Relaxed structures from a DFT study of gaseous SbH2I; name: dihydridoiodoantimony

They can include metastable forms and fragments. An ion may have rearranged or come apart. Learned potentials proposed many of the starting structures.

The neutral form of SbH2I (2 H, 1 I and 1 Sb atoms, singlet), relaxed in ωB97X-D3(BJ):
4
pbc="F F F"
Sb -0.51 -0.578 -0.346
H -0.412 0.9 -1.182
H -1.112 0.199 1.042
I 2.034 -0.521 0.485

The cation of SbH2I (2 H, 1 I and 1 Sb atoms, charge +1, doublet), relaxed in ωB97X-D3(BJ):
4
pbc="F F F"
Sb -0.446 -0.234 -0.301
H -0.384 1.299 -0.985
H -1.142 -0.05 1.217
I 1.972 -1.015 0.068

The anion of SbH2I (2 H, 1 I and 1 Sb atoms, charge -1, doublet), relaxed in ωB97X-D3(BJ):
4
pbc="F F F"
Sb -0.808 -0.559 -0.361
H -0.472 0.883 -1.206
H -1.083 0.298 1.087
I 2.364 -0.622 0.479

The neutral form of SbHI (1 H, 1 I and 1 Sb atoms, doublet), relaxed in ωB97X-D3(BJ):
3
pbc="F F F"
Sb -0.614 0.631 -0.528
H -0.962 0.241 1.095
I 1.576 -0.872 -0.567

The cation of SbHI (1 H, 1 I and 1 Sb atoms, charge +1, singlet), relaxed in ωB97X-D3(BJ):
3
pbc="F F F"
Sb -0.577 0.601 -0.532
H -0.966 0.215 1.079
I 1.543 -0.816 -0.547

The anion of SbHI (1 H, 1 I and 1 Sb atoms, charge -1, singlet), relaxed in ωB97X-D3(BJ):
3
pbc="F F F"
Sb -0.54 0.666 -0.643
H -1.086 0.375 0.958
I 1.626 -1.042 -0.314
